Relaxed structures from a DFT study of Mn on Ru's site at the prismatic ⟨a⟩ edge dislocation in Ru (P63/mmc)

They can include metastable forms and reference structures, such as a clean host or a free molecule. Learned potentials proposed many of the starting structures, and made any amorphous part.

The defect in the dipole's cell (MnRu647), relaxed in PBEsol with the first 418 atoms held:
648
Lattice="36.5623 0 0 1.2785 27.9945 0 0 0 8.4954" pbc="T T T"
Ru 21.99 1.262 0.001
Ru 30.333 1.317 0.001
Ru 19.19 1.385 0.001
Ru 33.139 1.44 0.001
Ru 16.396 1.511 0.001
Ru 13.59 1.647 0.001
Ru 35.95 1.571 0.001
Ru 2.203 1.706 0.001
Ru 5.069 1.844 0.001
Ru 10.767 1.772 0.001
Ru 7.897 1.909 0.001
Ru 26.142 3.534 0.001
Ru 20.654 3.629 0.001
Ru 23.401 3.554 0.001
Ru 28.887 3.576 0.001
Ru 17.89 3.741 0.001
Ru 31.65 3.666 0.001
Ru 34.426 3.784 0.001
Ru 0.657 3.914 0.001
Ru 15.121 3.865 0.001
Ru 12.313 3.998 0.001
Ru 3.474 4.056 0.001
Ru 9.509 4.143 0.001
Ru 6.395 4.243 0.001
Ru 22.066 5.915 0.001
Ru 24.777 5.869 0.001
Ru 27.488 5.876 0.001
Ru 30.207 5.932 0.001
Ru 19.352 6 0.001
Ru 32.933 6.026 0.001
Ru 16.627 6.112 0.001
Ru 35.669 6.143 0.001
Ru 13.882 6.231 0.001
Ru 1.887 6.271 0.001
Ru 4.671 6.44 0
Ru 8.126 6.424 0.002
Ru 11.076 6.373 0.001
Ru 23.445 8.224 0.001
Ru 26.122 8.202 0.002
Ru 28.802 8.229 0.001
Ru 20.774 8.295 0.001
Ru 31.477 8.304 0.001
Ru 18.115 8.397 0.001
Ru 34.137 8.417 0.001
Ru 15.479 8.521 0.001
Ru 36.764 8.554 0.001
Ru 2.775 8.739 0.001
Ru 12.884 8.674 0.001
Ru 5.314 8.927 0
Ru 10.343 8.872 0.001
Ru 7.816 8.973 0
Ru 22.142 10.601 0.001
Ru 19.509 10.702 0.001
Ru 16.89 10.828 0.001
Ru 1.378 11.002 0.001
Ru 14.286 10.968 0.001
Ru 11.699 11.111 0
Ru 3.963 11.15 0
Ru 9.12 11.232 0
Ru 6.54 11.268 0
Ru 18.256 13.143 0.001
Ru 15.657 13.281 0.001
Ru 2.6 13.446 0.001
Ru 13.059 13.422 0.001
Ru 10.453 13.534 0
Ru 5.211 13.555 0
Ru 7.834 13.588 0
Ru 17.01 15.596 0.001
Ru 14.404 15.726 0.001
Ru 3.868 15.844 0.001
Ru 11.784 15.834 0.001
Ru 6.508 15.903 0
Ru 9.151 15.898 0
Ru 15.769 18.034 0.001
Ru 13.133 18.141 0.001
Ru 5.159 18.216 0.001
Ru 7.822 18.243 0
Ru 10.483 18.217 0.001
Ru 17.189 20.329 0.001
Ru 14.523 20.439 0.001
Ru 3.776 20.514 0.001
Ru 11.845 20.524 0.001
Ru 6.469 20.566 0.001
Ru 9.158 20.57 0.001
Ru 15.982 22.708 0.001
Ru 2.343 22.786 0.001
Ru 13.249 22.813 0.001
Ru 5.077 22.868 0.001
Ru 7.804 22.904 0.001
Ru 10.526 22.884 0.001
Ru 17.467 24.945 0.001
Ru 3.651 25.136 0.001
Ru 14.694 25.067 0.001
Ru 6.417 25.216 0.001
Ru 9.171 25.229 0.001
Ru 11.925 25.176 0.001
Ru 18.981 27.157 0.001
Ru 35.924 27.229 0.001
Ru 16.175 27.292 0.001
Ru 2.173 27.36 0.001
Ru 13.38 27.418 0.001
Ru 4.981 27.483 0.001
Ru 10.567 27.534 0.001
Ru 7.786 27.562 0.001
Ru 20.559 0.578 2.125
Ru 17.763 0.703 2.125
Ru 14.957 0.839 2.125
Ru 34.579 0.771 2.125
Ru 0.827 0.902 2.125
Ru 3.659 1.037 2.125
Ru 12.157 0.965 2.125
Ru 6.496 1.134 2.125
Ru 9.307 1.102 2.125
Ru 22.014 2.82 2.125
Ru 24.768 2.768 2.125
Ru 27.522 2.782 2.125
Ru 19.245 2.928 2.125
Ru 30.288 2.863 2.125
Ru 16.472 3.05 2.125
Ru 33.07 2.978 2.125
Ru 35.86 3.106 2.125
Ru 2.108 3.243 2.125
Ru 13.678 3.187 2.125
Ru 10.872 3.315 2.124
Ru 4.968 3.399 2.125
Ru 7.934 3.515 2.124
Ru 23.413 5.112 2.125
Ru 26.134 5.093 2.125
Ru 28.861 5.13 2.125
Ru 20.689 5.183 2.125
Ru 31.595 5.213 2.125
Ru 17.957 5.288 2.125
Ru 34.339 5.323 2.125
Ru 0.541 5.446 2.125
Ru 15.217 5.404 2.125
Ru 12.43 5.527 2.125
Ru 3.346 5.568 2.125
Ru 6.318 5.638 2.125
Ru 9.603 5.611 2.124
Ru 24.779 7.427 2.125
Ru 27.469 7.432 2.125
Ru 22.092 7.472 2.125
Ru 30.161 7.484 2.125
Ru 19.414 7.556 2.125
Ru 32.845 7.577 2.125
Ru 16.748 7.666 2.125
Ru 35.508 7.695 2.125
Ru 1.57 7.84 2.125
Ru 14.112 7.795 2.125
Ru 4.108 8.04 2.125
Ru 6.596 8.019 2.122
Ru 11.534 7.96 2.124
Ru 9.025 8.075 2.125
Ru 20.803 9.855 2.125
Ru 18.169 9.961 2.125
Ru 15.552 10.085 2.125
Ru 36.681 10.11 2.125
Ru 12.957 10.219 2.124
Ru 2.706 10.267 2.124
Ru 5.28 10.43 2.124
Ru 10.38 10.374 2.124
Ru 7.823 10.495 2.124
Ru 19.533 12.269 2.125
Ru 16.926 12.399 2.125
Ru 14.328 12.541 2.125
Ru 1.331 12.571 2.125
Ru 3.927 12.704 2.124
Ru 11.735 12.678 2.124
Ru 6.529 12.803 2.124
Ru 9.135 12.777 2.124
Ru 18.28 14.714 2.125
Ru 15.679 14.852 2.125
Ru 2.579 14.997 2.124
Ru 13.073 14.981 2.124
Ru 5.198 15.096 2.124
Ru 7.83 15.126 2.124
Ru 10.457 15.081 2.124
Ru 17.046 17.167 2.125
Ru 14.427 17.294 2.125
Ru 3.847 17.399 2.124
Ru 11.796 17.395 2.124
Ru 6.497 17.454 2.124
Ru 9.149 17.451 2.124
Ru 15.822 19.598 2.125
Ru 13.163 19.7 2.124
Ru 5.136 19.769 2.124
Ru 7.815 19.795 2.124
Ru 10.493 19.772 2.124
Ru 17.312 21.883 2.125
Ru 14.585 21.995 2.125
Ru 3.73 22.066 2.125
Ru 6.45 22.121 2.124
Ru 9.16 22.127 2.124
Ru 11.872 22.081 2.124
Ru 18.818 24.131 2.125
Ru 2.289 24.333 2.125
Ru 16.049 24.255 2.125
Ru 5.052 24.422 2.124
Ru 10.537 24.442 2.125
Ru 13.284 24.367 2.125
Ru 7.796 24.463 2.124
Ru 20.35 26.348 2.125
Ru 17.544 26.485 2.125
Ru 14.748 26.611 2.125
Ru 37.363 26.559 2.125
Ru 3.606 26.682 2.125
Ru 11.949 26.733 2.125
Ru 6.4 26.777 2.125
Ru 9.174 26.795 2.124
Ru 21.99 1.262 4.249
Ru 30.333 1.317 4.249
Ru 19.19 1.385 4.249
Ru 33.139 1.44 4.249
Ru 16.396 1.511 4.249
Ru 13.59 1.647 4.249
Ru 35.95 1.571 4.249
Ru 2.203 1.706 4.249
Ru 5.069 1.844 4.248
Ru 10.767 1.772 4.249
Ru 7.897 1.909 4.248
Ru 26.142 3.534 4.249
Ru 20.654 3.629 4.249
Ru 23.401 3.554 4.249
Ru 28.887 3.576 4.249
Ru 17.89 3.741 4.249
Ru 31.65 3.666 4.249
Ru 34.426 3.784 4.249
Ru 0.657 3.914 4.249
Ru 15.121 3.864 4.249
Ru 12.313 3.998 4.249
Ru 3.474 4.056 4.248
Ru 9.509 4.143 4.249
Ru 6.395 4.243 4.249
Ru 22.066 5.915 4.249
Ru 24.777 5.869 4.249
Ru 27.488 5.876 4.249
Ru 30.207 5.932 4.249
Ru 19.352 6 4.249
Ru 32.933 6.026 4.249
Ru 16.627 6.112 4.249
Ru 35.669 6.143 4.249
Ru 13.882 6.231 4.248
Ru 1.887 6.271 4.248
Ru 4.671 6.439 4.248
Ru 8.126 6.424 4.25
Ru 11.076 6.373 4.249
Ru 23.445 8.224 4.249
Ru 26.122 8.202 4.249
Ru 28.802 8.229 4.249
Ru 20.774 8.295 4.249
Ru 31.477 8.304 4.249
Ru 18.115 8.397 4.249
Ru 34.137 8.417 4.249
Ru 15.479 8.521 4.249
Ru 36.764 8.554 4.249
Ru 2.775 8.739 4.248
Ru 12.884 8.674 4.248
Ru 5.314 8.927 4.248
Ru 10.343 8.872 4.249
Ru 7.816 8.973 4.247
Ru 22.142 10.601 4.249
Ru 19.509 10.702 4.249
Ru 16.89 10.828 4.249
Ru 1.378 11.002 4.248
Ru 14.286 10.968 4.249
Ru 11.699 11.111 4.248
Ru 3.963 11.15 4.248
Ru 9.12 11.232 4.248
Ru 6.54 11.268 4.248
Ru 18.256 13.143 4.249
Ru 15.657 13.281 4.249
Ru 2.6 13.446 4.248
Ru 13.059 13.422 4.248
Ru 10.453 13.534 4.248
Ru 5.211 13.555 4.248
Ru 7.834 13.588 4.248
Ru 17.01 15.596 4.249
Ru 14.404 15.726 4.248
Ru 3.868 15.844 4.248
Ru 11.784 15.834 4.248
Ru 6.508 15.903 4.248
Ru 9.151 15.898 4.248
Ru 15.769 18.034 4.249
Ru 13.133 18.141 4.248
Ru 5.159 18.216 4.248
Ru 7.822 18.243 4.248
Ru 10.483 18.217 4.248
Ru 17.189 20.329 4.249
Ru 14.523 20.439 4.248
Ru 3.776 20.514 4.248
Ru 11.845 20.524 4.248
Ru 6.469 20.566 4.248
Ru 9.158 20.57 4.248
Ru 15.982 22.708 4.249
Ru 2.343 22.786 4.249
Ru 13.249 22.813 4.248
Ru 5.077 22.868 4.248
Ru 7.804 22.904 4.248
Ru 10.526 22.884 4.248
Ru 17.467 24.945 4.249
Ru 3.651 25.136 4.249
Ru 14.694 25.067 4.249
Ru 6.417 25.216 4.248
Ru 9.171 25.229 4.248
Ru 11.925 25.176 4.248
Ru 18.981 27.157 4.249
Ru 35.924 27.229 4.249
Ru 16.175 27.292 4.249
Ru 2.173 27.36 4.249
Ru 13.38 27.418 4.249
Ru 4.981 27.483 4.249
Ru 10.567 27.534 4.248
Ru 7.786 27.562 4.248
Ru 20.559 0.578 6.373
Ru 17.763 0.703 6.373
Ru 14.957 0.839 6.372
Ru 34.579 0.771 6.373
Ru 0.827 0.902 6.372
Ru 3.659 1.037 6.372
Ru 12.157 0.965 6.373
Ru 6.496 1.134 6.372
Ru 9.307 1.102 6.372
Ru 22.014 2.82 6.373
Ru 24.768 2.768 6.373
Ru 27.522 2.782 6.373
Ru 19.245 2.928 6.373
Ru 30.288 2.863 6.373
Ru 16.472 3.05 6.373
Ru 33.07 2.978 6.373
Ru 35.86 3.106 6.372
Ru 2.108 3.243 6.372
Ru 13.678 3.187 6.373
Ru 10.872 3.315 6.372
Ru 4.968 3.399 6.372
Ru 7.934 3.515 6.372
Ru 23.413 5.112 6.373
Ru 26.134 5.093 6.373
Ru 28.861 5.13 6.373
Ru 20.689 5.183 6.373
Ru 31.595 5.213 6.373
Ru 17.957 5.288 6.373
Ru 34.339 5.323 6.372
Ru 0.541 5.446 6.372
Ru 15.217 5.404 6.373
Ru 12.43 5.527 6.373
Ru 3.346 5.568 6.373
Ru 6.318 5.638 6.373
Ru 9.602 5.611 6.372
Ru 24.779 7.427 6.373
Ru 27.469 7.432 6.373
Ru 22.092 7.472 6.373
Ru 30.161 7.484 6.373
Ru 19.414 7.556 6.373
Ru 32.845 7.577 6.372
Ru 16.748 7.666 6.373
Ru 35.508 7.695 6.373
Ru 1.57 7.84 6.373
Ru 14.112 7.795 6.372
Ru 4.108 8.04 6.372
Ru 6.596 8.019 6.37
Ru 11.534 7.96 6.372
Ru 9.025 8.075 6.372
Ru 20.803 9.855 6.373
Ru 18.169 9.961 6.373
Ru 15.552 10.085 6.372
Ru 36.681 10.11 6.372
Ru 12.957 10.219 6.372
Ru 2.706 10.267 6.372
Ru 5.28 10.43 6.371
Ru 10.38 10.374 6.372
Ru 7.823 10.495 6.371
Ru 19.533 12.269 6.373
Ru 16.926 12.399 6.372
Ru 14.328 12.541 6.372
Ru 1.331 12.571 6.372
Ru 3.927 12.704 6.372
Ru 11.735 12.678 6.372
Ru 6.529 12.803 6.371
Ru 9.135 12.777 6.371
Ru 18.28 14.714 6.372
Ru 15.679 14.852 6.372
Ru 2.579 14.997 6.372
Ru 13.073 14.981 6.372
Ru 5.198 15.096 6.371
Ru 7.83 15.126 6.372
Ru 10.457 15.081 6.371
Ru 17.046 17.167 6.372
Ru 14.427 17.294 6.372
Ru 3.847 17.399 6.372
Ru 11.796 17.395 6.372
Ru 6.497 17.454 6.372
Ru 9.149 17.451 6.372
Ru 15.822 19.598 6.372
Ru 13.163 19.7 6.372
Ru 5.136 19.769 6.372
Ru 7.815 19.795 6.372
Ru 10.493 19.772 6.372
Ru 17.312 21.883 6.372
Ru 14.585 21.995 6.372
Ru 3.73 22.066 6.372
Ru 6.45 22.121 6.372
Ru 9.16 22.127 6.372
Ru 11.872 22.081 6.372
Ru 18.818 24.131 6.372
Ru 2.289 24.333 6.372
Ru 16.049 24.255 6.372
Ru 5.052 24.422 6.372
Ru 10.537 24.442 6.372
Ru 13.284 24.367 6.372
Ru 7.796 24.463 6.372
Ru 20.35 26.348 6.372
Ru 17.544 26.485 6.372
Ru 14.748 26.611 6.372
Ru 37.363 26.559 6.372
Ru 3.606 26.682 6.372
Ru 11.949 26.733 6.372
Ru 6.4 26.777 6.372
Ru 9.174 26.795 6.372
Ru 24.766 1.203 0.001
Ru 27.54 1.22 0.002
Ru 24.788 10.547 0.001
Ru 27.44 10.544 0.001
Ru 30.089 10.598 0.001
Ru 32.726 10.704 0.001
Ru 35.343 10.841 0.001
Ru 23.48 12.919 0.001
Ru 26.108 12.874 0.001
Ru 28.74 12.902 0.001
Ru 20.865 13.018 0.001
Ru 31.358 13 0.001
Ru 33.965 13.139 0.001
Ru 36.563 13.297 0.001
Ru 24.806 15.225 0.001
Ru 27.412 15.194 0.003
Ru 22.206 15.323 0.001
Ru 30.011 15.293 0.002
Ru 32.608 15.424 0.001
Ru 19.611 15.457 0.001
Ru 35.201 15.589 0.001
Ru 1.246 15.732 0.001
Ru 23.569 17.631 0.001
Ru 28.664 17.577 0.023
Ru 31.233 17.724 0
Ru 20.988 17.779 0.001
Ru 18.389 17.911 0.001
Ru 33.817 17.887 0.002
Ru 36.429 18.025 0
Ru 2.503 18.141 0.001
Ru 22.423 20.042 0.006
Ru 19.834 20.201 0.001
Ru 32.362 20.154 0.008
Ru 34.986 20.302 0.001
Ru 1.089 20.422 0.002
Ru 30.564 22.41 0.006
Ru 21.507 22.47 0.002
Ru 33.383 22.549 0.002
Ru 18.722 22.59 0.001
Ru 36.154 22.675 0.001
Ru 25.979 24.503 0.004
Ru 28.961 24.585 0.002
Ru 23.071 24.681 0.003
Ru 31.811 24.742 0.004
Ru 20.258 24.809 0.001
Ru 34.635 24.89 0.001
Ru 37.427 25.019 0.001
Ru 24.625 26.902 0.002
Ru 27.44 26.864 0.002
Ru 21.781 27.03 0.002
Ru 30.274 26.957 0.001
Ru 33.103 27.089 0.002
Ru 27.387 19.975 0.137
Ru 26.153 0.435 2.125
Ru 23.37 0.466 2.125
Ru 28.956 0.512 2.125
Ru 31.762 0.634 2.125
Ru 23.453 9.78 2.125
Ru 26.115 9.755 2.125
Ru 28.779 9.781 2.125
Ru 31.433 9.858 2.125
Ru 34.07 9.973 2.125
Ru 24.787 12.102 2.125
Ru 27.43 12.095 2.125
Ru 22.154 12.165 2.125
Ru 30.069 12.153 2.125
Ru 32.691 12.267 2.125
Ru 35.299 12.408 2.125
Ru 26.105 14.413 2.125
Ru 28.729 14.441 2.125
Ru 23.487 14.465 2.125
Ru 31.339 14.549 2.125
Ru 20.88 14.578 2.125
Ru 33.938 14.701 2.125
Ru 36.535 14.859 2.125
Ru 27.412 16.739 2.125
Ru 24.827 16.767 2.125
Ru 29.976 16.85 2.125
Ru 22.248 16.892 2.125
Ru 19.656 17.03 2.125
Ru 32.56 16.995 2.125
Ru 35.156 17.156 2.125
Ru 1.211 17.295 2.125
Ru 26.153 19.004 2.125
Mn 28.661 19.011 2.125
Ru 23.618 19.136 2.125
Ru 21.065 19.322 2.125
Ru 31.121 19.251 2.125
Ru 33.727 19.438 2.125
Ru 18.464 19.475 2.125
Ru 36.356 19.583 2.125
Ru 2.458 19.695 2.125
Ru 29.171 21.47 2.126
Ru 22.865 21.627 2.125
Ru 25.824 21.557 2.124
Ru 32.036 21.717 2.125
Ru 20.059 21.764 2.125
Ru 34.817 21.854 2.125
Ru 1.002 21.973 2.125
Ru 24.433 23.847 2.125
Ru 27.515 23.752 2.125
Ru 30.431 23.91 2.125
Ru 21.625 23.998 2.125
Ru 33.272 24.079 2.125
Ru 36.068 24.213 2.125
Ru 26.033 26.096 2.125
Ru 28.868 26.146 2.125
Ru 23.172 26.224 2.125
Ru 31.718 26.279 2.125
Ru 34.548 26.425 2.125
Ru 27.388 19.976 4.114
Ru 24.766 1.203 4.249
Ru 27.54 1.22 4.249
Ru 24.788 10.547 4.249
Ru 27.44 10.544 4.249
Ru 30.089 10.598 4.249
Ru 32.726 10.704 4.249
Ru 35.343 10.841 4.248
Ru 23.48 12.919 4.249
Ru 26.108 12.874 4.249
Ru 28.74 12.902 4.25
Ru 20.865 13.018 4.249
Ru 31.358 13 4.249
Ru 33.965 13.139 4.249
Ru 36.563 13.297 4.249
Ru 27.412 15.194 4.247
Ru 22.206 15.323 4.249
Ru 30.011 15.293 4.248
Ru 32.608 15.424 4.249
Ru 19.611 15.457 4.249
Ru 35.201 15.589 4.249
Ru 1.246 15.732 4.248
Ru 23.569 17.631 4.25
Ru 28.663 17.577 4.228
Ru 20.988 17.779 4.249
Ru 18.389 17.911 4.249
Ru 33.817 17.887 4.248
Ru 36.429 18.025 4.249
Ru 2.503 18.141 4.248
Ru 22.423 20.042 4.245
Ru 19.834 20.201 4.249
Ru 32.362 20.154 4.242
Ru 34.986 20.302 4.249
Ru 1.088 20.422 4.248
Ru 30.563 22.41 4.244
Ru 21.508 22.47 4.248
Ru 33.384 22.549 4.249
Ru 18.723 22.59 4.249
Ru 36.154 22.675 4.249
Ru 25.979 24.503 4.248
Ru 28.96 24.584 4.249
Ru 23.071 24.681 4.248
Ru 31.81 24.742 4.246
Ru 20.259 24.809 4.248
Ru 34.635 24.89 4.249
Ru 37.427 25.019 4.248
Ru 24.625 26.902 4.249
Ru 27.44 26.864 4.249
Ru 21.781 27.03 4.248
Ru 30.274 26.957 4.249
Ru 33.103 27.089 4.248
Ru 24.806 15.225 4.25
Ru 26.128 17.509 4.253
Ru 31.234 17.724 4.25
Ru 24.942 19.919 4.265
Ru 29.828 19.93 4.253
Ru 24.34 22.381 4.253
Ru 27.554 22.379 4.27
Ru 26.153 0.437 6.373
Ru 23.368 0.467 6.373
Ru 28.957 0.514 6.373
Ru 31.764 0.635 6.373
Ru 23.453 9.78 6.373
Ru 26.115 9.755 6.373
Ru 28.778 9.781 6.373
Ru 31.433 9.857 6.373
Ru 34.07 9.973 6.373
Ru 24.787 12.102 6.373
Ru 27.43 12.095 6.373
Ru 22.154 12.165 6.373
Ru 30.069 12.154 6.373
Ru 32.691 12.266 6.373
Ru 35.299 12.408 6.373
Ru 26.107 14.412 6.373
Ru 28.728 14.444 6.373
Ru 23.488 14.467 6.373
Ru 20.88 14.577 6.373
Ru 31.337 14.551 6.373
Ru 33.938 14.7 6.373
Ru 36.535 14.859 6.372
Ru 27.407 16.728 6.373
Ru 24.829 16.775 6.373
Ru 29.974 16.849 6.373
Ru 22.248 16.891 6.373
Ru 19.656 17.031 6.373
Ru 32.56 16.993 6.373
Ru 35.156 17.156 6.373
Ru 1.211 17.295 6.372
Ru 26.16 19.04 6.373
Ru 23.613 19.133 6.372
Ru 28.616 19.074 6.372
Ru 31.165 19.249 6.373
Ru 21.068 19.328 6.373
Ru 33.73 19.444 6.373
Ru 18.464 19.474 6.373
Ru 36.36 19.583 6.373
Ru 2.459 19.695 6.372
Ru 22.859 21.626 6.373
Ru 25.81 21.584 6.371
Ru 29.217 21.562 6.374
Ru 32.037 21.719 6.373
Ru 20.057 21.766 6.373
Ru 34.822 21.855 6.373
Ru 1.001 21.973 6.372
Ru 27.512 23.777 6.373
Ru 24.428 23.859 6.372
Ru 30.454 23.927 6.373
Ru 21.626 23.999 6.372
Ru 33.269 24.081 6.373
Ru 36.07 24.214 6.373
Ru 26.03 26.1 6.373
Ru 23.171 26.225 6.373
Ru 28.868 26.151 6.373
Ru 31.724 26.284 6.373
Ru 34.547 26.425 6.373
Ru 26.128 17.509 8.494
Ru 24.942 19.918 8.479
Ru 29.828 19.93 8.491
Ru 24.341 22.381 8.494
Ru 27.555 22.379 8.477
